Relaxed point defects in Ag2CdSiTe4 (I-4)

Each is one defect in a periodic cell, named by the atoms that it adds and removes. Nearby atoms may have rearranged, and its site needn't be the most stable one. Unless it was free, the lattice is the bulk crystal's, which may come from another functional.

Te in place of one Ag atom (Ag11Cd6Si6Te25, charge +3), relaxed in r2SCAN+rVV10:
48
Lattice="-9.5468 3.1823 -6.1269 -3.1823 9.5468 6.1269 3.1823 9.5468 -6.1269" pbc="T T T"
Ag -6.383 9.549 -9.18
Te -6.41 15.899 -9.184
Cd -3.102 12.648 -9.08
Te -7.844 7.878 -7.581
Te -4.904 11.181 -7.553
Te -7.965 14.097 -7.416
Si -6.331 6.447 -6.189
Ag -9.466 9.652 -6.198
Si -0.012 12.649 -6.202
Ag -3.14 9.528 -6.114
Si -6.261 12.693 -6.074
Ag -3.088 15.845 -6.06
Si -6.457 19.117 -6.048
Te -7.764 4.755 -4.827
Te -4.851 7.817 -4.685
Te 1.525 7.781 -4.71
Te -7.88 11.342 -4.678
Te -1.522 11.323 -4.693
Te -4.837 14.207 -4.668
Te -7.894 17.618 -4.644
Cd -0.078 9.467 -3.204
Ag -3.166 6.373 -3.097
Cd -6.307 9.609 -3.145
Ag -9.544 12.784 -3.053
Ag -3.215 19.083 -3.064
Ag -3.225 12.708 -3.047
Cd -6.358 15.903 -3.02
Cd -0.087 15.965 -2.969
Te -1.708 1.653 -1.483
Te -1.745 8.045 -1.453
Te -10.961 11.049 -1.471
Te -4.581 4.707 -1.446
Te -4.648 11.046 -1.414
Te -8.109 14.405 -1.404
Te -1.766 14.377 -1.448
Te -4.627 17.414 -1.431
Te -7.979 8.115 -1.299
Ag -0.045 19.019 -0.065
Si -3.18 9.548 -0.004
Ag -6.338 12.75 0.01
Si -3.192 15.9 -0.016
Ag -0.072 12.796 0.066
Te -1.75 4.811 1.273
Te -4.694 8.105 1.438
Te -8.028 10.992 1.405
Te -1.68 10.989 1.443
Te -4.689 14.47 1.425
Cd -3.189 12.741 3.015

Te in place of one Ag atom (Ag11Cd6Si6Te25, charge +1), relaxed in r2SCAN+rVV10:
48
Lattice="-9.5468 3.1823 -6.1269 -3.1823 9.5468 6.1269 3.1823 9.5468 -6.1269" pbc="T T T"
Ag -6.288 9.567 -9.312
Te -4.929 11.276 -7.664
Te -7.738 7.959 -7.584
Te -7.745 14.272 -7.602
Ag -3.155 9.653 -6.253
Si -6.189 6.503 -6.182
Si -6.359 12.726 -6.151
Te 2.596 9.543 -6.125
Ag -9.511 9.578 -6.106
Si -6.227 18.951 -6.115
Te -7.772 5.044 -4.908
Te -7.853 17.567 -4.752
Te -4.721 7.947 -4.723
Te -7.858 11.314 -4.667
Te -1.523 11.304 -4.735
Te -4.811 14.136 -4.724
Te 1.187 7.603 -4.622
Cd -6.423 3.249 -3.19
Ag -9.466 6.34 -3.172
Cd -6.349 15.847 -3.152
Ag -3.153 6.421 -3.083
Cd -6.31 9.584 -3.08
Ag -3.222 12.65 -3.058
Cd -0.06 9.681 -2.977
Ag -3.162 18.999 -2.995
Ag -9.538 12.672 -2.923
Cd 0.056 15.977 -2.903
Te -1.981 1.946 -1.502
Te -4.707 4.788 -1.498
Te -7.991 7.969 -1.5
Te -1.738 14.33 -1.466
Te -4.677 17.339 -1.453
Te -1.723 8.058 -1.41
Te -4.638 11.043 -1.359
Te -8.025 14.424 -1.435
Te -10.88 10.981 -1.23
Si -3.341 15.698 -0.099
Ag -6.331 6.409 0.047
Si -3.185 9.529 0.045
Ag -0.019 12.641 -0.01
Si -3.313 3.412 0.093
Ag -6.458 12.633 0.059
Te -1.68 4.719 1.5
Te -4.637 8.077 1.517
Te -8.041 10.905 1.534
Te -1.618 10.915 1.49
Te -4.758 14.336 1.485
Cd -3.009 12.741 3.048

Te in place of one Ag atom (Ag11Cd6Si6Te25, charge +2, atomic moments summing to 0.7 μB), relaxed in r2SCAN+rVV10:
48
Lattice="-9.5468 3.1823 -6.1269 -3.1823 9.5468 6.1269 3.1823 9.5468 -6.1269" pbc="T T T"
Ag -6.378 9.617 -9.169
Te -7.241 16.308 -8.517
Te -7.75 7.819 -7.643
Te -4.814 11.182 -7.555
Te -8.075 13.769 -7.265
Si -6.344 6.321 -6.165
Ag -9.321 9.598 -6.241
Ag -9.46 16.009 -6.169
Ag -9.359 3.314 -6.054
Ag -3.041 9.526 -6.148
Ag -3.031 15.798 -6.083
Si -6.217 12.56 -6.006
Si -6.401 19.164 -6.043
Te -4.77 7.776 -4.804
Te 1.602 7.823 -4.789
Te -1.468 11.322 -4.684
Te -4.842 14.203 -4.675
Te -7.967 5.2 -4.575
Te -7.811 11.215 -4.57
Te -7.85 17.674 -4.608
Cd -0.116 9.342 -3.252
Cd -6.499 3.293 -3.153
Ag -3.178 6.32 -3.139
Cd -6.27 9.381 -3.13
Ag -9.605 12.723 -3.098
Ag -3.209 12.712 -3.071
Cd -6.373 15.89 -3.001
Te -4.599 4.638 -1.513
Te -4.65 10.988 -1.494
Te -8.107 14.339 -1.46
Te -1.708 14.377 -1.495
Te -4.555 17.381 -1.476
Te -1.664 1.635 -1.447
Te -1.747 7.941 -1.441
Te -11.006 11.051 -1.437
Te -8.076 8.013 -1.312
Si -3.155 3.131 -0.091
Si -3.161 9.538 -0.06
Ag -6.308 12.717 -0.041
Si -3.124 15.887 -0.032
Te -1.727 4.85 1.214
Te -4.756 8.198 1.395
Te -1.659 11.012 1.368
Te -8.062 11.095 1.442
Te -4.645 14.451 1.385
Cd -3.278 6.472 3.033
Cd -3.174 12.718 3.02
Ag -6.417 9.642 3.064

Te in place of one Si atom (Ag12Cd6Si5Te25, charge +2), relaxed in r2SCAN+rVV10:
48
Lattice="-9.5468 3.1823 -6.1269 -3.1823 9.5468 6.1269 3.1823 9.5468 -6.1269" pbc="T T T"
Ag -6.44 9.467 -9.299
Te -4.753 11.013 -7.844
Te -7.928 14.334 -7.714
Te -7.832 7.908 -7.531
Ag -3.156 9.494 -6.172
Si -0.035 12.688 -6.163
Si -6.371 6.413 -6.109
Te -6.369 12.618 -6.112
Si -6.318 19.036 -6.131
Ag -9.574 9.492 -6.026
Te 1.526 7.834 -4.75
Te -7.873 4.925 -4.724
Te -4.853 7.857 -4.68
Te -1.571 11.276 -4.721
Te -7.857 17.61 -4.714
Te -4.753 14.338 -4.522
Te -8.136 11.146 -4.366
Cd -6.277 3.23 -3.167
Cd -0.081 9.486 -3.156
Ag -9.553 6.374 -3.144
Ag -3.187 6.399 -3.062
Cd -6.342 9.473 -2.951
Ag -3.178 12.729 -3.029
Ag -9.695 12.841 -2.936
Cd -6.439 15.97 -2.936
Te -4.622 4.69 -1.458
Te -4.571 17.444 -1.473
Te -1.722 1.688 -1.45
Te -8.104 7.935 -1.411
Te -1.687 8.002 -1.407
Te -10.99 10.985 -1.414
Te -4.596 11.036 -1.415
Te -8.113 14.409 -1.36
Te -1.728 14.407 -1.441
Ag -6.282 6.362 0.026
Si -3.124 9.539 -0.004
Ag -12.702 12.74 -0.033
Ag -6.301 12.734 0.007
Ag -0.025 12.753 -0.01
Si -3.186 15.912 -0.015
Te -1.749 4.599 1.444
Te -4.659 8.128 1.43
Te -7.991 10.98 1.38
Te -1.685 11.046 1.445
Te -4.695 14.5 1.434
Cd -3.207 6.376 3.048
Ag -6.324 9.587 3.035
Cd -3.195 12.785 3.076

Ag in place of one Te atom (Ag13Cd6Si6Te23, charge +1), loosely relaxed in r2SCAN+rVV10:
48
Lattice="-9.5468 3.1823 -6.1269 -3.1823 9.5468 6.1269 3.1823 9.5468 -6.1269" pbc="T T T"
Ag -6.25 9.623 -9.401
Ag -6.505 16.026 -9.047
Cd -2.885 12.276 -8.763
Te -7.705 8.021 -7.697
Te -7.811 14.182 -7.581
Te -5.009 11.154 -7.486
Ag -9.434 9.648 -6.272
Ag -3.197 9.463 -6.115
Si -6.363 12.762 -6.063
Ag -3.186 15.908 -6.079
Si -6.321 19.041 -6.097
Si -6.683 6.317 -6.037
Ag -8.994 5.636 -5.622
Te -4.977 7.753 -4.73
Te 1.413 7.807 -4.674
Te -7.875 11.308 -4.664
Te -1.499 11.284 -4.708
Te -7.826 17.571 -4.727
Te -4.867 14.212 -4.634
Ag -3.222 6.404 -3.143
Cd -6.294 9.569 -3.108
Ag -3.17 12.728 -3.061
Ag -9.511 12.783 -3.066
Cd -0.071 9.538 -3.037
Cd -6.427 15.876 -2.948
Te -1.797 8.036 -1.453
Te -8.023 8.06 -1.457
Te -1.7 14.418 -1.464
Te -4.6 17.446 -1.484
Te -1.615 1.815 -1.437
Te -4.578 4.713 -1.411
Te -10.888 11.088 -1.379
Te -4.64 11.077 -1.422
Te -8.252 14.478 -1.359
Ag -0.237 18.843 -0.238
Ag -6.422 12.801 -0.098
Si -3.199 15.905 -0.054
Si -3.158 3.207 0.048
Si -3.2 9.561 -0.001
Ag -0.022 12.679 -0.021
Te -1.54 4.682 1.362
Te -7.963 10.996 1.415
Te -4.739 14.486 1.354
Te -4.629 8.047 1.454
Te -1.694 10.988 1.457
Cd -3.077 12.919 2.957
Cd -3.064 6.382 3.128
Ag -6.24 9.562 3.078

Ag in place of one Te atom (Ag13Cd6Si6Te23, charge +3), relaxed in r2SCAN+rVV10:
48
Lattice="-9.5468 3.1823 -6.1269 -3.1823 9.5468 6.1269 3.1823 9.5468 -6.1269" pbc="T T T"
Ag -6.244 9.681 -9.389
Ag -6.506 16.027 -9.047
Cd -2.8 12.145 -8.656
Te -7.835 8.084 -7.788
Te -7.765 14.14 -7.599
Te -5.008 11.091 -7.42
Si -6.54 6.503 -6.248
Ag -9.499 15.824 -6.161
Ag -3.149 9.462 -6.125
Ag -3.164 15.855 -6.067
Si -6.306 19.026 -6.064
Si -6.374 12.737 -6.024
Ag -8.931 5.863 -5.834
Te -5.014 7.816 -4.742
Te -1.473 11.309 -4.707
Te -7.844 17.569 -4.692
Te 1.384 7.805 -4.626
Te -7.918 11.294 -4.649
Te -4.848 14.18 -4.622
Ag -3.298 6.401 -3.176
Ag -9.573 12.761 -3.065
Cd -0.111 9.549 -2.984
Cd -6.36 9.611 -3.042
Ag -3.145 12.718 -3.048
Cd -6.355 15.899 -2.982
Te -1.886 8.04 -1.477
Te -1.594 1.757 -1.419
Te -4.57 4.689 -1.397
Te -8.019 8.015 -1.409
Te -4.662 11.107 -1.419
Te -1.667 14.388 -1.441
Te -8.253 14.484 -1.431
Te -4.574 17.427 -1.435
Te -10.881 11.086 -1.327
Ag 0.033 6.545 -0.154
Ag -0.208 18.85 -0.17
Ag -6.461 12.803 -0.099
Si -3.249 9.566 0.008
Si -3.172 15.851 -0.03
Si -3.105 3.203 0.062
Te -1.489 4.69 1.365
Te -7.944 10.991 1.425
Te -1.684 10.974 1.411
Te -4.79 14.491 1.353
Te -4.64 8.014 1.471
Cd -3.156 12.829 2.861
Ag -6.251 9.535 3.068
Cd -3.052 6.391 3.157

Ag in place of one Te atom (Ag13Cd6Si6Te23, charge -1), relaxed in r2SCAN+rVV10:
48
Lattice="-9.5468 3.1823 -6.1269 -3.1823 9.5468 6.1269 3.1823 9.5468 -6.1269" pbc="T T T"
Ag -6.376 12.596 -12.14
Cd -4.856 12.747 -9.778
Ag -6.103 9.859 -9.298
Ag -6.367 15.611 -9.099
Te -7.634 8.135 -7.792
Te -4.708 11.282 -7.387
Te -7.862 14.085 -7.418
Ag -9.412 9.544 -6.176
Si -6.41 6.572 -6.145
Ag -2.856 9.494 -6.052
Ag -9.558 15.9 -6.051
Si -6.331 12.636 -6.011
Ag -8.216 5.299 -5.28
Te 1.4 7.764 -4.707
Te -4.722 7.921 -4.736
Te -4.813 14.192 -4.696
Te -7.827 17.647 -4.714
Te -7.856 11.238 -4.555
Te -1.365 11.347 -4.635
Cd -6.339 15.908 -3.063
Ag -3.336 6.305 -2.971
Cd -6.27 9.472 -3.012
Cd -0.052 9.475 -3.008
Ag -3.227 12.68 -3.031
Ag -9.472 12.802 -2.962
Te -4.646 4.325 -1.609
Te -4.48 17.41 -1.551
Te -1.679 14.369 -1.467
Te -1.52 1.685 -1.404
Te -8.05 7.932 -1.445
Te -1.78 7.975 -1.386
Te -10.921 11.041 -1.395
Te -8.073 14.538 -1.375
Te -4.667 11.063 -1.313
Ag -6.139 6.188 -0.135
Si -3.052 3.208 -0.035
Si -9.432 9.528 0.029
Si -3.185 9.522 0.048
Si -3.21 15.82 -0.042
Ag -6.56 12.654 0.152
Te -4.762 14.449 1.419
Te -1.445 4.55 1.455
Te -4.683 8.032 1.462
Te -1.681 10.967 1.506
Te -8.344 11.137 1.663
Ag -6.302 9.745 2.954
Cd -3.042 6.324 3.054
Cd -3.089 12.888 3.059

Ag in place of one Te atom (Ag13Cd6Si6Te23, charge -3), relaxed in r2SCAN+rVV10:
48
Lattice="-9.5468 3.1823 -6.1269 -3.1823 9.5468 6.1269 3.1823 9.5468 -6.1269" pbc="T T T"
Cd -4.511 12.612 -9.757
Ag -6.743 14.576 -9.492
Ag -6.242 9.78 -9.321
Te -7.67 8.047 -7.675
Te -4.865 11.201 -7.354
Te -8.043 14.074 -7.194
Si -6.22 6.478 -6.177
Ag -2.741 9.655 -6.167
Ag -9.465 9.436 -5.99
Si -6.419 12.594 -5.932
Ag -9.618 16.157 -5.933
Ag -9.289 3.687 -5.76
Te -4.49 7.941 -4.912
Te 1.485 7.936 -4.804
Te -7.74 17.816 -4.785
Te -4.826 14.174 -4.725
Te -1.375 11.385 -4.559
Ag -7.61 5.678 -4.457
Te -7.83 11.131 -4.409
Cd -6.331 16.011 -3.2
Cd -6.259 9.103 -3.057
Ag -3.336 6.286 -2.996
Cd -0.042 9.431 -2.973
Ag -9.606 12.736 -2.993
Ag -3.315 12.68 -2.968
Te -8.017 7.191 -2.124
Te -4.66 4.341 -1.572
Te -8.003 14.5 -1.571
Te -4.453 17.442 -1.61
Te -1.732 14.435 -1.495
Te -4.789 10.955 -1.392
Te -1.573 1.71 -1.333
Te -1.794 7.921 -1.333
Te -11.152 11.263 -1.266
Ag -6.194 6.248 -0.28
Si -9.265 9.677 -0.252
Si -3.078 3.279 0.033
Si -3.243 9.524 0.014
Si -3.181 15.915 -0.021
Ag -6.56 12.73 0.117
Te -4.807 8.082 1.409
Te -1.729 11 1.442
Te -4.702 14.461 1.416
Te -1.532 4.495 1.662
Te -8.387 11.31 1.668
Ag -6.347 9.894 2.937
Cd -3.085 6.495 3.077
Cd -3.112 12.844 3.116

Ag in place of one Te atom (Ag13Cd6Si6Te23, charge +2, atomic moments summing to 0.6 μB), loosely relaxed in r2SCAN+rVV10:
48
Lattice="-9.5468 3.1823 -6.1269 -3.1823 9.5468 6.1269 3.1823 9.5468 -6.1269" pbc="T T T"
Ag -6.242 9.665 -9.409
Ag -6.52 16.04 -9.037
Cd -2.845 12.181 -8.693
Te -7.775 8.061 -7.757
Te -7.784 14.154 -7.59
Te -5.016 11.105 -7.436
Ag -9.52 15.843 -6.159
Si -6.611 6.411 -6.147
Ag -3.152 9.473 -6.106
Ag -3.169 15.874 -6.064
Si -6.305 19.034 -6.081
Si -6.372 12.745 -6.034
Ag -8.968 5.797 -5.749
Te -4.996 7.79 -4.741
Te 1.399 7.815 -4.656
Te -7.911 11.301 -4.656
Te -1.478 11.304 -4.695
Te -7.828 17.571 -4.709
Te -4.853 14.185 -4.623
Ag -3.271 6.388 -3.173
Cd -6.336 9.594 -3.081
Ag -9.555 12.778 -3.064
Cd -0.092 9.535 -3.003
Ag -3.16 12.712 -3.034
Cd -6.383 15.887 -2.97
Te -1.857 8.032 -1.477
Te -4.588 17.439 -1.457
Te -1.605 1.783 -1.428
Te -4.584 4.693 -1.411
Te -8.013 8.034 -1.43
Te -4.662 11.086 -1.416
Te -1.682 14.403 -1.448
Te -8.248 14.486 -1.406
Te -10.881 11.089 -1.347
Ag 0.066 6.514 -0.164
Ag -0.202 18.865 -0.188
Ag -6.45 12.809 -0.101
Si -3.231 9.556 0.002
Si -3.185 15.88 -0.042
Si -3.134 3.207 0.05
Te -4.76 14.485 1.35
Te -1.516 4.689 1.356
Te -7.949 10.994 1.424
Te -1.688 10.979 1.419
Te -4.627 8.021 1.471
Cd -3.115 12.866 2.903
Ag -6.243 9.543 3.069
Cd -3.05 6.383 3.154

Ag in place of one Te atom (Ag13Cd6Si6Te23, charge -2, atomic moments summing to 0.6 μB), relaxed in r2SCAN+rVV10:
48
Lattice="-9.5468 3.1823 -6.1269 -3.1823 9.5468 6.1269 3.1823 9.5468 -6.1269" pbc="T T T"
Cd -4.482 12.681 -9.776
Ag -6.849 14.657 -9.577
Ag -6.28 9.803 -9.306
Te -7.647 8.039 -7.662
Te -4.835 11.223 -7.403
Te -8.018 14.096 -7.23
Ag -2.739 9.66 -6.202
Si -6.196 6.562 -6.092
Ag -9.443 9.463 -6.021
Si -6.386 12.62 -5.978
Ag -9.299 3.672 -5.779
Te 1.502 7.939 -4.83
Te -4.471 8.004 -4.846
Te -4.811 14.191 -4.745
Te -7.81 17.712 -4.703
Te -1.379 11.388 -4.591
Ag -7.702 5.763 -4.461
Te -7.81 11.174 -4.46
Cd -6.334 15.921 -3.122
Ag -3.303 6.304 -2.988
Cd -6.234 9.229 -3.043
Cd -0.03 9.444 -2.999
Ag -3.304 12.684 -3.005
Ag -9.551 12.711 -2.947
Te -8.149 7.504 -2.003
Te -4.674 4.355 -1.634
Te -4.458 17.414 -1.604
Te -1.724 14.407 -1.492
Te -1.589 1.707 -1.369
Te -4.729 10.987 -1.357
Te -8.041 14.491 -1.448
Te -1.758 7.933 -1.345
Te -11.089 11.16 -1.271
Ag -6.272 6.259 -0.367
Si -9.398 9.535 -0.127
Si -3.103 3.271 -0.014
Si -3.212 9.505 0.029
Si -3.168 15.899 -0.025
Ag -6.523 12.692 0.145
Ag -0.122 12.888 0.191
Te -4.779 8.02 1.375
Te -4.684 14.465 1.432
Te -1.71 10.949 1.503
Te -1.518 4.485 1.586
Te -8.357 11.195 1.637
Ag -6.301 9.797 2.925
Cd -3.087 6.432 3.066
Cd -3.092 12.841 3.113

Cd in place of one Te atom (Ag12Cd7Si6Te23, charge -2), loosely relaxed in r2SCAN+rVV10:
48
Lattice="-9.5468 3.1823 -6.1269 -3.1823 9.5468 6.1269 3.1823 9.5468 -6.1269" pbc="T T T"
Ag -6.352 12.506 -11.882
Ag -6.062 9.801 -9.426
Ag -6.141 15.363 -9.097
Cd -4.154 13.384 -8.998
Te -7.692 8.104 -7.87
Te -4.859 11.166 -7.402
Te -7.879 14.052 -7.415
Si -6.32 6.561 -6.372
Ag -9.47 9.443 -6.148
Ag -2.812 9.603 -6.079
Si -6.399 12.568 -5.987
Cd -7.98 5.088 -5.276
Te -4.718 7.915 -4.884
Te -7.773 17.648 -4.814
Te -4.802 14.101 -4.717
Te 1.33 7.737 -4.624
Te -1.325 11.37 -4.61
Te -7.926 11.171 -4.543
Cd -6.219 15.973 -3.165
Ag -3.446 6.257 -3.092
Cd -6.314 9.337 -3.08
Cd -0.136 9.456 -2.957
Ag -3.234 12.628 -3.001
Ag -9.576 12.823 -3.039
Te -4.72 4.374 -1.62
Te -7.998 14.535 -1.575
Te -4.451 17.469 -1.568
Te -1.702 14.398 -1.507
Te -1.422 1.524 -1.372
Te -8.048 7.863 -1.44
Te -1.861 7.869 -1.416
Te -4.719 10.976 -1.38
Te -11.01 11.138 -1.367
Ag -6.167 6.173 -0.15
Si -2.939 3.183 -0.062
Si -3.216 15.841 -0.066
Si -3.226 9.464 0.004
Si -9.404 9.616 -0.048
Ag -0.002 12.767 -0.003
Ag -6.577 12.642 0.078
Te -1.704 10.984 1.368
Te -4.771 14.417 1.365
Te -4.704 8.014 1.456
Te -1.359 4.483 1.615
Te -8.373 11.241 1.667
Ag -6.288 9.883 2.855
Cd -2.997 6.333 3.025
Cd -3.16 12.778 3.034

Cd in place of one Te atom (Ag12Cd7Si6Te23, charge -4), relaxed in r2SCAN+rVV10:
48
Lattice="-9.5468 3.1823 -6.1269 -3.1823 9.5468 6.1269 3.1823 9.5468 -6.1269" pbc="T T T"
Cd -4.448 12.541 -9.754
Ag -6.509 14.752 -9.67
Ag -6.377 9.685 -9.279
Te -7.772 7.948 -7.626
Te -4.95 11.143 -7.376
Te -7.943 14.105 -7.415
Si -6.172 6.547 -6.167
Ag -2.616 9.817 -6.228
Ag -9.556 16.034 -6.06
Si -6.417 12.659 -6.004
Ag -9.48 9.401 -5.899
Ag -9.211 3.664 -5.767
Te -4.477 8.135 -5.025
Te 1.45 7.903 -4.799
Te -4.79 14.193 -4.787
Te -7.838 17.739 -4.719
Te -7.862 11.235 -4.477
Te -1.313 11.447 -4.511
Cd -7.008 5.642 -3.996
Cd -6.327 15.949 -3.196
Ag -3.51 6.412 -3.085
Cd -6.238 9.256 -3.128
Cd -0.137 9.391 -2.983
Ag -3.346 12.636 -3.005
Ag -9.658 12.744 -2.969
Te -5.12 4.416 -2.13
Te -8.071 7.475 -2.086
Te -4.478 17.383 -1.572
Te -1.765 14.394 -1.479
Te -8.011 14.471 -1.518
Te -1.835 7.843 -1.333
Te -4.798 10.972 -1.328
Te -1.612 1.722 -1.227
Te -11.106 11.223 -1.197
Ag -6.145 6.336 -0.414
Si -9.304 9.551 -0.146
Si -3.184 3.557 -0.021
Si -3.25 9.469 0.018
Si -3.203 15.858 0.021
Ag -6.614 12.706 0.234
Te -4.757 7.987 1.42
Te -1.728 10.979 1.404
Te -4.751 14.471 1.491
Te -8.344 11.116 1.737
Te -1.451 4.498 1.791
Ag -6.238 9.779 3.036
Cd -3.21 12.71 3.126
Cd -3.014 6.419 3.151

Cd in place of one Te atom (Ag12Cd7Si6Te23, charge -1, atomic moments summing to 0.5 μB), relaxed in r2SCAN+rVV10:
48
Lattice="-9.5468 3.1823 -6.1269 -3.1823 9.5468 6.1269 3.1823 9.5468 -6.1269" pbc="T T T"
Ag -6.177 9.698 -9.361
Cd -3.811 12.94 -9.178
Ag -6.386 15.693 -9.012
Te -7.741 8.058 -7.801
Te -4.888 11.099 -7.389
Te -7.878 14.071 -7.444
Si -6.418 6.498 -6.274
Ag -9.473 9.509 -6.166
Ag -2.906 9.533 -6.078
Ag -9.542 15.925 -6.111
Ag -9.559 22.13 -6.051
Si -6.369 12.614 -6.032
Cd -8.016 5.03 -4.96
Te -4.764 7.856 -4.835
Te -7.787 17.633 -4.764
Te 1.428 7.789 -4.695
Te -4.806 14.133 -4.721
Te -7.893 11.208 -4.59
Te -1.399 11.325 -4.63
Ag -3.299 6.299 -3.108
Cd -6.275 9.428 -3.11
Ag -9.519 12.802 -3.064
Cd -6.274 15.917 -3.118
Cd -0.074 9.455 -3.012
Ag -3.209 12.68 -3.01
Te -4.656 4.45 -1.593
Te -8.013 7.944 -1.457
Te -1.675 14.4 -1.484
Te -8.059 14.513 -1.504
Te -4.505 17.434 -1.538
Te -1.534 1.637 -1.406
Te -1.809 7.93 -1.425
Te -4.683 11.011 -1.394
Te -10.933 11.105 -1.4
Ag -6.214 6.212 -0.12
Si -3.184 15.863 -0.052
Si -3.06 3.171 -0.02
Si -3.206 9.495 -0.001
Si -9.434 9.562 -0.02
Ag -6.509 12.684 0.016
Te -4.69 8.028 1.441
Te -1.698 10.976 1.413
Te -4.74 14.432 1.354
Te -1.467 4.554 1.497
Te -8.225 11.144 1.587
Ag -6.287 9.712 2.967
Cd -3.149 12.805 3.013
Cd -3.042 6.364 3.057

Cd in place of one Te atom (Ag12Cd7Si6Te23, charge -3, atomic moments summing to 0.6 μB), relaxed in r2SCAN+rVV10:
48
Lattice="-9.5468 3.1823 -6.1269 -3.1823 9.5468 6.1269 3.1823 9.5468 -6.1269" pbc="T T T"
Cd -4.549 12.628 -9.867
Ag -6.402 14.807 -9.828
Ag -6.365 9.651 -9.21
Te -7.787 7.937 -7.566
Te -7.841 14.169 -7.487
Te -4.884 11.199 -7.436
Ag -2.673 9.745 -6.248
Si -6.239 6.479 -6.075
Si -6.393 12.662 -6.053
Ag -9.527 15.984 -6.086
Ag -9.536 9.499 -5.989
Ag -9.415 3.502 -5.847
Te -4.533 8.121 -4.974
Te 1.456 7.847 -4.764
Te -4.823 14.178 -4.739
Te -7.856 17.737 -4.724
Te -7.875 11.259 -4.538
Te -1.334 11.385 -4.549
Cd -6.783 5.732 -3.668
Cd -6.377 15.945 -3.168
Ag -3.522 6.362 -3.1
Cd -6.28 9.33 -3.116
Cd -0.05 9.419 -2.959
Ag -3.299 12.648 -3.01
Ag -9.616 12.759 -2.975
Te -8.107 7.602 -1.917
Te -4.85 4.362 -1.772
Te -4.484 17.377 -1.594
Te -1.748 14.384 -1.472
Te -8.035 14.47 -1.472
Te -1.625 1.679 -1.354
Te -1.843 7.898 -1.39
Te -4.774 10.998 -1.343
Te -11.124 11.212 -1.275
Ag -6.268 6.248 -0.297
Si -9.386 9.609 -0.108
Si -3.102 3.354 -0.002
Si -3.237 9.495 0.013
Si -3.212 15.855 0
Ag -6.575 12.674 0.191
Te -4.757 8.01 1.402
Te -1.702 10.987 1.404
Te -4.758 14.464 1.464
Te -1.463 4.507 1.686
Te -8.391 11.206 1.721
Ag -6.317 9.767 2.94
Cd -3.071 6.405 3.112
Cd -3.159 12.763 3.091

Cd in place of one Si atom (Ag12Cd7Si5Te24, charge -2), relaxed in r2SCAN+rVV10:
48
Lattice="-9.5468 3.1823 -6.1269 -3.1823 9.5468 6.1269 3.1823 9.5468 -6.1269" pbc="T T T"
Ag -6.364 9.463 -9.273
Cd -3.167 12.606 -9.243
Te -4.825 11.07 -7.734
Te -7.917 14.373 -7.728
Te -7.82 7.862 -7.568
Ag -3.255 9.497 -6.164
Si -0.072 12.729 -6.155
Si -6.366 6.354 -6.138
Cd -6.365 12.724 -6.115
Ag -9.523 15.864 -6.127
Si -6.347 19.03 -6.126
Ag 3.118 9.574 -6.014
Ag -3.096 15.902 -6.043
Te -1.614 11.299 -4.767
Te -7.843 4.918 -4.668
Te -4.894 7.81 -4.67
Te -7.816 17.57 -4.694
Te 1.451 7.819 -4.601
Te -8.037 11.155 -4.54
Te -4.685 14.272 -4.537
Ag -9.588 6.441 -3.176
Ag -3.185 6.372 -3.07
Cd -0.058 9.683 -3.097
Cd -6.466 9.518 -3.031
Ag -9.631 12.68 -2.958
Ag -3.093 12.759 -2.954
Cd -6.246 15.918 -3.04
Cd 0.019 15.899 -3.036
Te -4.661 4.672 -1.503
Te -1.725 8.072 -1.475
Te -4.596 11.004 -1.476
Te -8.106 14.442 -1.489
Te -1.752 1.683 -1.426
Te -8.099 7.941 -1.395
Te -4.595 17.46 -1.373
Te -11.059 11.018 -1.309
Te -1.67 14.436 -1.335
Ag -6.307 12.769 -0.109
Ag -0.01 6.375 -0.015
Si -3.152 9.552 -0.001
Si -3.163 15.937 0.017
Te -1.746 4.678 1.339
Te -7.964 10.988 1.323
Te -4.687 14.465 1.423
Te -4.638 8.116 1.458
Te -1.663 10.997 1.467
Ag -6.374 9.556 3.045
Cd -3.191 12.724 3.068

Si in place of one Te atom (Ag12Cd6Si7Te23, charge -1, atomic moments summing to 0.5 μB), loosely relaxed in r2SCAN+rVV10:
48
Lattice="-9.5468 3.1823 -6.1269 -3.1823 9.5468 6.1269 3.1823 9.5468 -6.1269" pbc="T T T"
Ag -6.329 9.629 -9.174
Te -7.753 7.889 -7.582
Te -4.827 11.315 -7.61
Te -7.797 14.219 -7.554
Ag -9.528 9.503 -6.139
Ag -3.214 9.555 -6.137
Si -6.339 12.696 -6.14
Ag -9.532 15.895 -6.103
Si -6.488 6.265 -6.038
Ag -9.463 3.434 -5.945
Si -7.869 4.913 -4.772
Te -4.877 7.79 -4.722
Te 1.535 7.843 -4.735
Te -7.85 11.256 -4.691
Te -1.497 11.271 -4.693
Te -4.87 14.189 -4.688
Te -7.868 17.649 -4.678
Cd -6.459 3.464 -3.289
Ag -9.475 6.08 -3.296
Ag -3.21 6.37 -3.064
Cd -6.349 9.485 -3.057
Cd 0.017 9.531 -3.065
Ag -9.53 12.697 -3.053
Ag -3.192 12.724 -3.069
Ag -3.163 19.057 -3.066
Cd -6.404 15.886 -3.031
Te -8.188 7.966 -1.545
Te -1.74 1.692 -1.45
Te -4.631 4.654 -1.445
Te -1.728 8.034 -1.433
Te -4.645 11.041 -1.422
Te -8.129 14.4 -1.403
Te -1.724 14.403 -1.438
Te -4.63 17.399 -1.426
Te -11.009 11.114 -1.331
Ag -6.387 6.37 -0.06
Si -3.178 3.193 -0.001
Si -9.526 9.52 -0.008
Si -3.177 9.542 -0.002
Ag -6.417 12.693 0.032
Si -3.177 15.903 0.008
Te -4.674 8.061 1.42
Te -4.69 14.453 1.434
Te -1.651 4.608 1.471
Te -8.078 10.963 1.493
Te -1.684 10.985 1.462
Cd -3.123 6.392 3.113
Cd -3.156 12.773 3.101
